Relaxed point defects in Cd4ZnSe5 (R3m)

Each is one defect in a periodic cell, named by the atoms that it adds and removes. Nearby atoms may have rearranged, and its site needn't be the most stable one. Unless it was free, the lattice is the bulk crystal's, which may come from another functional.

One Se vacancy (Cd64Se79Zn16, charge +2), relaxed in r2SCAN:
159
Lattice="-17.054 0 0 -8.527 -14.7692 0 -8.527 4.9231 17.5241" pbc="T T T"
Cd -21.321 -14.757 0.008
Cd -12.786 -14.758 0.007
Cd -23.443 -11.089 0.008
Cd -19.183 -11.073 0.014
Cd -14.928 -11.074 0.014
Cd -10.669 -11.088 0.007
Cd -17.056 -7.391 0.014
Cd -19.174 -3.696 0.007
Cd -14.935 -3.694 0.008
Cd -17.054 -0.001 0.016
Se -21.289 -7.406 2.642
Se -12.822 -7.398 2.639
Se -8.526 0.04 2.637
Se -23.459 -11.087 2.655
Se -19.19 -11.077 2.662
Se -14.922 -11.077 2.662
Se -10.658 -11.09 2.654
Se -8.53 -7.474 2.67
Se -17.056 -7.38 2.662
Se -19.177 -3.682 2.655
Se -14.926 -3.68 2.655
Se -6.322 -3.651 2.668
Se -10.731 -3.643 2.67
Se -17.054 -0.001 2.663
Se -12.802 0.004 2.656
Se -4.253 -0.002 2.655
Cd -8.529 -4.926 2.889
Cd -25.587 -12.314 3.611
Cd -21.324 -12.305 3.601
Cd -17.058 -12.276 3.636
Cd -12.795 -12.313 3.602
Cd -23.389 -8.639 3.596
Cd -19.161 -8.63 3.639
Cd -14.949 -8.629 3.633
Cd -10.729 -8.64 3.594
Cd -21.266 -4.971 3.589
Cd -12.838 -4.964 3.594
Cd -17.051 -4.92 3.603
Cd -19.182 -1.229 3.612
Cd -14.927 -1.226 3.613
Cd -10.644 -1.158 3.594
Cd -6.412 -1.168 3.59
Se -25.585 -12.318 6.267
Se -21.331 -12.312 6.263
Se -17.05 -12.287 6.289
Se -12.783 -12.313 6.265
Se -23.395 -8.715 6.262
Se -10.72 -8.715 6.259
Se -19.175 -8.621 6.291
Se -14.943 -8.623 6.288
Se -21.211 -4.929 6.257
Se -17.047 -4.915 6.265
Se -12.892 -4.919 6.261
Se -19.18 -1.229 6.27
Se -14.924 -1.223 6.271
Se -10.712 -1.123 6.257
Se -6.348 -1.135 6.258
Zn -25.594 -9.917 7.016
Zn -21.258 -9.918 6.989
Zn -12.871 -9.915 6.985
Zn -17.057 -9.846 6.993
Zn -19.091 -6.175 6.983
Zn -15.001 -6.171 6.986
Zn -17.052 -2.459 6.983
Zn -21.266 -2.438 7.012
Zn -12.833 -2.419 7.019
Zn -19.186 1.227 6.988
Zn -14.928 1.23 6.99
Zn -10.688 1.335 6.982
Zn -6.367 1.312 6.984
Zn -22.771 -6.551 7.162
Zn -11.332 -6.549 7.157
Zn -8.533 -1.673 7.162
Se -25.586 -9.878 9.428
Se -21.312 -9.833 9.426
Se -17.055 -9.845 9.427
Se -12.806 -9.835 9.423
Se -19.189 -6.168 9.421
Se -14.915 -6.164 9.424
Se -23.461 -6.145 9.4
Se -10.646 -6.149 9.398
Se -17.055 -2.46 9.418
Se -8.529 -2.474 9.4
Se -21.29 -2.447 9.425
Se -12.816 -2.441 9.43
Se -19.188 1.231 9.422
Se -14.925 1.232 9.424
Se -10.646 1.239 9.421
Se -6.413 1.231 9.424
Cd -25.582 -7.434 10.341
Cd -23.408 -3.667 10.341
Cd -10.701 -3.67 10.341
Cd -27.75 -11.085 10.373
Cd -23.426 -11.083 10.372
Cd -19.183 -11.069 10.371
Cd -14.934 -11.077 10.371
Cd -21.316 -7.38 10.406
Cd -17.053 -7.392 10.369
Cd -12.791 -7.388 10.409
Cd -19.164 -3.717 10.371
Cd -14.944 -3.711 10.372
Cd -21.329 0.027 10.371
Cd -17.059 0.001 10.373
Cd -12.784 0.035 10.374
Cd -8.535 0.001 10.408
Se -27.712 -11.074 13.008
Se -23.453 -11.074 13.008
Se -19.18 -11.072 13.002
Se -14.929 -11.074 13.003
Se -25.58 -7.376 12.971
Se -21.319 -7.382 13.023
Se -17.053 -7.394 13.001
Se -12.788 -7.383 13.025
Se -23.457 -3.696 12.972
Se -19.188 -3.692 13.007
Se -14.918 -3.691 13.009
Se -10.652 -3.697 12.972
Se -21.319 -0.004 13.007
Se -17.055 0.001 13.012
Se -12.79 -0.002 13.01
Se -8.529 -0.002 13.025
Cd -27.701 -8.612 13.946
Cd -23.461 -8.611 13.945
Cd -25.582 -4.924 13.941
Cd -21.328 -4.915 13.945
Cd -17.054 -4.934 13.932
Cd -12.782 -4.915 13.947
Cd -23.448 -1.244 13.947
Cd -10.663 -1.244 13.947
Cd -21.327 2.464 13.933
Cd -12.785 2.468 13.933
Cd -19.182 -8.617 13.954
Cd -14.926 -8.621 13.955
Cd -19.187 -1.231 13.962
Cd -14.926 -1.231 13.963
Cd -17.056 2.461 13.962
Cd -8.53 2.467 13.955
Se -31.981 -8.619 16.592
Se -27.715 -8.608 16.586
Se -23.444 -8.608 16.585
Se -19.179 -8.619 16.591
Se -17.054 -4.961 16.577
Se -29.843 -4.929 16.588
Se -25.581 -4.922 16.579
Se -21.321 -4.928 16.586
Se -27.708 -1.232 16.588
Se -23.457 -1.23 16.587
Se -19.177 -1.223 16.615
Se -14.934 -1.227 16.616
Se -25.581 2.469 16.592
Se -21.348 2.481 16.578
Se -17.053 2.452 16.614
Se -12.758 2.48 16.577
Cd -25.581 -9.838 17.503
Cd -21.325 -2.466 17.505
Cd -17.058 -2.52 17.506
Cd -12.787 -2.466 17.509
Cd -19.233 1.26 17.507
Cd -14.874 1.257 17.504

Se in place of one Cd atom (Cd63Se81Zn16, charge +2), relaxed in r2SCAN:
160
Lattice="-17.054 0 0 -8.527 -14.7692 0 -8.527 4.9231 17.5241" pbc="T T T"
Cd -8.526 -14.765 0.004
Cd -19.178 -11.069 -0.002
Se -19.196 -11.068 2.644
Se -14.919 -11.078 2.644
Se -10.642 -11.061 2.65
Se -23.462 -11.049 2.649
Se -21.306 -7.367 2.629
Se -17.053 -7.369 2.644
Se -12.799 -7.392 2.629
Se -19.195 -3.67 2.645
Se -14.896 -3.681 2.649
Se -8.538 0.017 2.628
Se -4.273 -0.018 2.649
Se -8.53 -7.317 2.669
Se -10.611 -3.728 2.667
Se -6.438 -3.711 2.66
Se -17.051 0.011 2.653
Se -12.787 -0.015 2.651
Cd -25.577 -12.308 3.625
Cd -21.317 -12.302 3.608
Cd -17.062 -12.275 3.616
Cd -12.794 -12.306 3.607
Cd -19.167 -8.615 3.616
Cd -14.95 -8.627 3.616
Cd -17.05 -4.915 3.608
Se -8.521 -4.925 3.559
Cd -19.177 -1.211 3.624
Cd -14.933 -1.223 3.624
Cd -23.356 -8.628 3.655
Cd -10.749 -8.646 3.665
Cd -21.244 -4.957 3.655
Cd -12.856 -4.988 3.658
Cd -10.645 -1.153 3.654
Cd -6.426 -1.135 3.653
Se -8.528 -4.924 6.236
Se -25.579 -12.301 6.27
Se -21.319 -12.307 6.256
Se -17.055 -12.297 6.262
Se -12.789 -12.305 6.256
Se -23.433 -8.629 6.283
Se -19.176 -8.615 6.263
Se -14.929 -8.617 6.263
Se -10.667 -8.627 6.289
Se -21.295 -4.916 6.283
Se -17.053 -4.915 6.257
Se -12.813 -4.918 6.284
Se -19.185 -1.221 6.268
Se -14.924 -1.225 6.269
Se -10.672 -1.212 6.281
Se -6.391 -1.211 6.28
Zn -25.576 -9.863 6.979
Zn -21.277 -9.867 6.972
Zn -12.823 -9.864 6.97
Zn -17.054 -9.845 6.978
Zn -23.345 -6.21 6.969
Zn -19.15 -6.172 6.973
Zn -14.957 -6.173 6.968
Zn -10.762 -6.201 6.967
Zn -17.055 -2.456 6.956
Zn -21.301 -2.441 6.971
Zn -12.811 -2.447 6.975
Zn -8.533 -2.35 6.961
Zn -19.185 1.239 6.956
Zn -14.922 1.235 6.956
Zn -10.658 1.27 6.967
Zn -6.396 1.271 6.967
Se -25.579 -9.85 9.408
Se -21.312 -9.845 9.406
Se -17.053 -9.843 9.416
Se -12.793 -9.842 9.405
Se -19.183 -6.153 9.407
Se -14.924 -6.155 9.404
Se -23.462 -6.141 9.385
Se -10.643 -6.14 9.384
Se -21.31 -2.45 9.402
Se -17.054 -2.458 9.394
Se -12.798 -2.454 9.406
Se -8.527 -2.481 9.379
Se -19.186 1.236 9.395
Se -14.921 1.234 9.395
Se -10.655 1.236 9.403
Se -6.397 1.238 9.403
Cd -27.72 -11.08 10.339
Cd -23.442 -11.082 10.339
Cd -25.581 -7.396 10.344
Cd -21.318 -7.383 10.338
Cd -12.789 -7.38 10.337
Cd -23.434 -3.681 10.343
Cd -19.179 -3.691 10.337
Cd -14.933 -3.694 10.337
Cd -10.673 -3.681 10.345
Cd -21.316 0.014 10.338
Cd -17.055 0.003 10.322
Cd -12.792 0.013 10.337
Cd -8.527 -0.002 10.333
Cd -19.183 -11.075 10.359
Cd -14.925 -11.073 10.359
Cd -17.055 -7.385 10.359
Se -27.719 -11.071 12.984
Se -23.443 -11.073 12.983
Se -19.186 -11.076 13.002
Se -14.918 -11.074 13.002
Se -25.581 -7.378 12.978
Se -21.319 -7.383 12.976
Se -17.054 -7.381 13.003
Se -12.788 -7.379 12.976
Se -23.451 -3.691 12.977
Se -19.184 -3.696 12.982
Se -14.925 -3.698 12.982
Se -10.656 -3.69 12.979
Se -21.322 0.01 12.983
Se -17.054 0.002 12.973
Se -12.785 0.009 12.982
Se -8.526 0.001 12.972
Cd -27.713 -8.609 13.919
Cd -23.451 -8.611 13.919
Cd -19.192 -8.612 13.936
Cd -14.917 -8.609 13.935
Cd -25.581 -4.921 13.928
Cd -21.322 -4.924 13.918
Cd -17.056 -4.919 13.935
Cd -12.788 -4.922 13.92
Cd -23.452 -1.231 13.919
Cd -19.191 -1.231 13.887
Cd -14.919 -1.232 13.882
Cd -10.656 -1.229 13.918
Cd -21.314 2.463 13.937
Cd -17.055 2.467 13.888
Cd -12.794 2.463 13.935
Cd -8.525 2.457 13.932
Se -31.974 -8.608 16.586
Se -27.719 -8.602 16.567
Se -23.445 -8.605 16.566
Se -19.187 -8.614 16.587
Se -29.837 -4.926 16.567
Se -25.58 -4.919 16.571
Se -21.323 -4.933 16.566
Se -17.055 -4.92 16.605
Se -27.698 -1.224 16.565
Se -23.457 -1.227 16.566
Se -19.213 -1.243 16.562
Se -14.892 -1.245 16.557
Se -25.575 2.467 16.583
Se -21.314 2.465 16.605
Se -17.052 2.493 16.561
Se -12.789 2.464 16.602
Cd -17.053 -2.435 17.411
Cd -19.165 1.221 17.422
Cd -14.939 1.219 17.415
Cd -29.84 -9.829 17.522
Cd -25.584 -9.806 17.497
Cd -21.326 -9.831 17.522
Cd -31.96 -6.15 17.521
Cd -19.203 -6.156 17.522
Cd -23.459 -6.149 17.522
Cd -29.804 -2.476 17.501
Cd -25.579 -2.467 17.522
Cd -21.353 -2.483 17.499
Cd -27.7 1.225 17.516
Cd -23.457 1.221 17.522

One Zn vacancy (Cd64Se80Zn15, charge -2), relaxed in r2SCAN:
159
Lattice="-17.054 0 0 -8.527 -14.7692 0 -8.527 4.9231 17.5241" pbc="T T T"
Cd -23.451 -11.081 0.008
Cd -10.662 -11.081 0.009
Cd -19.182 -3.692 0.01
Cd -14.925 -3.69 0.008
Cd -12.793 0.004 0.009
Cd -4.261 0.001 0.009
Cd -19.183 -11.074 0.054
Cd -14.928 -11.073 0.056
Cd -17.055 -7.389 0.056
Se -21.325 -7.383 2.619
Se -12.784 -7.374 2.618
Se -8.532 -7.384 2.622
Se -10.654 -3.684 2.622
Se -6.391 -3.695 2.622
Se -17.054 0.001 2.644
Se -8.523 -0.002 2.619
Se -23.446 -11.077 2.65
Se -19.167 -11.061 2.68
Se -14.945 -11.061 2.681
Se -10.674 -11.08 2.651
Se -17.054 -7.408 2.682
Se -19.173 -3.7 2.652
Se -14.924 -3.694 2.65
Se -12.789 0.016 2.651
Se -4.266 0.007 2.651
Cd -25.587 -12.301 3.609
Cd -21.295 -12.286 3.648
Cd -12.825 -12.295 3.647
Cd -23.45 -8.604 3.6
Cd -10.668 -8.608 3.599
Cd -17.047 -4.954 3.647
Cd -21.319 -4.934 3.601
Cd -12.779 -4.925 3.6
Cd -8.526 -4.923 3.582
Cd -19.192 -1.236 3.608
Cd -14.916 -1.231 3.61
Cd -10.649 -1.224 3.599
Cd -6.407 -1.235 3.599
Cd -17.059 -12.331 3.712
Cd -19.212 -8.6 3.713
Cd -14.896 -8.598 3.711
Se -23.504 -8.596 6.247
Se -10.612 -8.601 6.245
Se -21.345 -4.893 6.246
Se -12.74 -4.884 6.247
Se -8.52 -4.925 6.232
Se -10.667 -1.278 6.245
Se -6.389 -1.285 6.245
Se -17.058 -12.424 6.291
Se -25.589 -12.309 6.262
Se -21.304 -12.291 6.283
Se -12.81 -12.301 6.282
Se -19.288 -8.557 6.291
Se -14.818 -8.553 6.29
Se -17.041 -4.943 6.281
Se -19.185 -1.236 6.261
Se -14.922 -1.223 6.263
Zn -25.592 -9.846 6.94
Zn -12.797 -9.76 6.916
Zn -21.325 -9.74 6.916
Zn -19.246 -6.203 6.921
Zn -14.818 -6.202 6.919
Zn -10.637 -6.155 6.933
Zn -23.449 -6.144 6.935
Zn -21.32 -2.474 6.933
Zn -17.051 -2.501 6.924
Zn -12.781 -2.453 6.938
Zn -8.533 -2.479 6.936
Zn -19.225 1.242 6.928
Zn -10.581 1.189 6.919
Zn -6.488 1.174 6.915
Zn -14.893 1.258 6.925
Se -17.054 -9.846 9.101
Se -25.584 -9.853 9.396
Se -21.308 -9.854 9.387
Se -12.805 -9.864 9.388
Se -23.441 -6.154 9.391
Se -19.158 -6.157 9.391
Se -14.931 -6.158 9.39
Se -10.658 -6.158 9.389
Se -21.31 -2.462 9.39
Se -17.05 -2.463 9.38
Se -12.793 -2.454 9.394
Se -8.529 -2.458 9.391
Se -19.191 1.229 9.383
Se -14.923 1.235 9.382
Se -6.395 1.243 9.386
Se -10.668 1.253 9.389
Cd -19.048 -10.991 10.245
Cd -15.068 -11.002 10.245
Cd -17.045 -7.55 10.247
Cd -27.739 -11.071 10.318
Cd -23.428 -11.065 10.317
Cd -25.577 -7.387 10.324
Cd -21.286 -7.396 10.302
Cd -12.812 -7.405 10.303
Cd -23.448 -3.69 10.323
Cd -19.18 -3.716 10.317
Cd -14.922 -3.717 10.316
Cd -10.662 -3.695 10.324
Cd -21.343 0.01 10.314
Cd -17.056 -0.001 10.301
Cd -12.775 0.018 10.318
Cd -8.534 0.029 10.302
Se -19.183 -11.073 12.933
Se -14.927 -11.076 12.932
Se -17.051 -7.389 12.934
Se -27.716 -11.073 12.976
Se -23.446 -11.071 12.976
Se -25.579 -7.382 12.979
Se -21.312 -7.384 12.967
Se -12.792 -7.388 12.967
Se -23.451 -3.692 12.978
Se -19.187 -3.696 12.976
Se -14.92 -3.697 12.976
Se -10.658 -3.694 12.979
Se -21.324 0.001 12.973
Se -17.054 0.001 12.956
Se -12.787 0.001 12.977
Se -8.529 0.004 12.966
Cd -27.72 -8.612 13.931
Cd -23.44 -8.61 13.932
Cd -19.169 -8.624 13.899
Cd -14.938 -8.628 13.9
Cd -25.582 -4.923 13.945
Cd -21.318 -4.931 13.931
Cd -17.055 -4.947 13.907
Cd -12.792 -4.934 13.93
Cd -23.46 -1.226 13.931
Cd -19.189 -1.23 13.901
Cd -14.924 -1.232 13.903
Cd -10.653 -1.227 13.932
Cd -21.34 2.472 13.906
Cd -17.055 2.462 13.904
Cd -12.771 2.474 13.907
Cd -8.53 2.48 13.9
Se -19.183 -1.225 16.546
Se -14.927 -1.229 16.548
Se -17.051 2.46 16.548
Se -31.976 -8.615 16.558
Se -27.714 -8.606 16.576
Se -23.444 -8.605 16.577
Se -19.184 -8.615 16.558
Se -29.84 -4.93 16.576
Se -25.581 -4.921 16.586
Se -21.323 -4.927 16.577
Se -17.056 -4.93 16.562
Se -27.704 -1.232 16.577
Se -23.458 -1.23 16.576
Se -25.58 2.463 16.558
Se -21.323 2.468 16.561
Se -12.782 2.465 16.562
Cd -21.313 -2.457 17.515
Cd -17.057 -2.464 17.504
Cd -12.797 -2.46 17.516
Cd -19.187 1.235 17.504
Cd -14.919 1.23 17.505
Cd -17.053 4.919 17.517
Cd -8.528 4.922 17.52

One Cd vacancy (Cd63Se80Zn16, charge -2), relaxed in r2SCAN:
159
Lattice="-17.054 0 0 -8.527 -14.7692 0 -8.527 4.9231 17.5241" pbc="T T T"
Cd -17.052 -0.001 0.009
Se -23.449 -11.08 2.639
Se -19.19 -11.08 2.631
Se -14.913 -11.081 2.63
Se -10.652 -11.08 2.639
Se -21.316 -7.384 2.624
Se -17.052 -7.377 2.632
Se -12.787 -7.384 2.625
Se -8.524 -7.385 2.626
Se -19.182 -3.688 2.639
Se -14.922 -3.688 2.64
Se -10.657 -3.692 2.626
Se -6.393 -3.692 2.625
Se -17.051 0 2.65
Se -12.793 -0.001 2.639
Se -8.525 -0.002 2.623
Se -4.257 -0.001 2.639
Cd -25.579 -12.312 3.646
Cd -21.321 -12.312 3.622
Cd -17.052 -12.309 3.589
Cd -12.783 -12.312 3.621
Cd -23.447 -8.617 3.598
Cd -19.185 -8.616 3.591
Cd -14.921 -8.617 3.59
Cd -10.657 -8.617 3.597
Cd -21.316 -4.923 3.598
Cd -17.053 -4.917 3.623
Cd -12.79 -4.923 3.599
Cd -8.526 -4.924 3.589
Cd -19.182 -1.231 3.645
Cd -14.923 -1.231 3.648
Cd -10.659 -1.231 3.599
Cd -6.393 -1.231 3.597
Se -17.051 -12.307 6.244
Se -23.444 -8.617 6.25
Se -19.18 -8.617 6.246
Se -14.921 -8.616 6.245
Se -10.661 -8.617 6.249
Se -21.314 -4.926 6.249
Se -8.524 -4.924 6.245
Se -6.395 -1.227 6.249
Se -25.581 -12.301 6.278
Se -21.313 -12.307 6.27
Se -12.789 -12.308 6.269
Se -17.052 -4.925 6.272
Se -12.789 -4.928 6.252
Se -19.194 -1.237 6.277
Se -14.91 -1.237 6.281
Se -10.652 -1.228 6.251
Zn -17.049 -9.849 6.939
Zn -23.441 -6.16 6.939
Zn -10.661 -6.16 6.941
Zn -8.523 -2.458 6.941
Zn -25.581 -9.864 6.966
Zn -21.312 -9.855 6.955
Zn -12.793 -9.856 6.953
Zn -19.176 -6.155 6.956
Zn -14.927 -6.155 6.958
Zn -21.304 -2.455 6.967
Zn -12.798 -2.457 6.971
Zn -10.659 1.235 6.955
Zn -6.388 1.236 6.952
Zn -17.054 -2.465 7.099
Zn -19.186 1.228 7.097
Zn -14.918 1.229 7.097
Se -25.58 -9.87 9.4
Se -21.339 -9.858 9.398
Se -12.759 -9.863 9.396
Se -17.049 -9.846 9.386
Se -23.45 -6.154 9.384
Se -10.653 -6.153 9.386
Se -19.184 -6.123 9.399
Se -14.917 -6.123 9.4
Se -21.297 -2.453 9.4
Se -8.524 -2.466 9.386
Se -12.807 -2.449 9.403
Se -10.678 1.217 9.398
Se -6.367 1.214 9.395
Se -17.054 -2.159 9.466
Se -18.926 1.072 9.465
Se -15.171 1.086 9.465
Cd -27.699 -11.255 10.256
Cd -23.458 -11.244 10.26
Cd -19.196 -11.083 10.314
Cd -14.905 -11.086 10.313
Cd -25.58 -7.42 10.313
Cd -21.308 -7.388 10.317
Cd -17.052 -7.37 10.314
Cd -12.794 -7.393 10.316
Cd -23.419 -3.68 10.313
Cd -10.685 -3.678 10.313
Cd -19.041 -3.596 10.26
Cd -15.064 -3.598 10.259
Cd -8.524 0.006 10.317
Cd -21.165 0.071 10.26
Cd -12.937 0.077 10.26
Se -17.054 -0.001 12.689
Se -27.691 -11.095 12.941
Se -23.469 -11.094 12.944
Se -19.179 -3.666 12.944
Se -14.923 -3.663 12.943
Se -21.291 -0.013 12.944
Se -12.812 -0.008 12.944
Se -19.19 -11.079 12.97
Se -14.913 -11.081 12.969
Se -25.58 -7.386 12.968
Se -21.319 -7.383 12.971
Se -17.051 -7.375 12.969
Se -12.785 -7.383 12.97
Se -23.447 -3.693 12.968
Se -10.657 -3.692 12.969
Se -8.524 -0.004 12.971
Cd -19.048 -1.155 13.848
Cd -15.056 -1.15 13.844
Cd -17.055 2.303 13.844
Cd -27.711 -8.656 13.89
Cd -23.451 -8.654 13.891
Cd -19.184 -8.614 13.913
Cd -14.92 -8.617 13.913
Cd -25.58 -4.925 13.904
Cd -21.284 -4.903 13.891
Cd -17.05 -4.884 13.886
Cd -12.822 -4.903 13.891
Cd -23.414 -1.216 13.893
Cd -10.691 -1.215 13.892
Cd -21.283 2.439 13.885
Cd -12.823 2.443 13.887
Cd -8.526 2.461 13.913
Se -19.181 -1.23 16.529
Se -14.923 -1.228 16.526
Se -17.052 2.458 16.526
Se -31.973 -8.615 16.567
Se -27.712 -8.618 16.552
Se -23.446 -8.618 16.553
Se -19.183 -8.615 16.568
Se -29.844 -4.922 16.553
Se -25.579 -4.923 16.561
Se -21.312 -4.923 16.553
Se -17.051 -4.917 16.552
Se -27.712 -1.229 16.553
Se -23.446 -1.229 16.554
Se -25.579 2.461 16.567
Se -21.311 2.458 16.552
Se -12.793 2.459 16.553
Cd -27.717 -6.158 17.502
Cd -23.443 -6.158 17.501
Cd -19.179 -6.147 17.517
Cd -14.925 -6.147 17.517
Cd -25.581 -2.457 17.503
Cd -21.303 -2.455 17.494
Cd -12.804 -2.454 17.493
Cd -17.051 -2.446 17.493
Cd -23.439 1.23 17.517
Cd -19.17 1.222 17.493
Cd -14.936 1.222 17.492
Cd -10.666 1.23 17.516
Cd -21.312 4.914 17.517
Cd -17.053 4.906 17.492
Cd -12.793 4.915 17.517
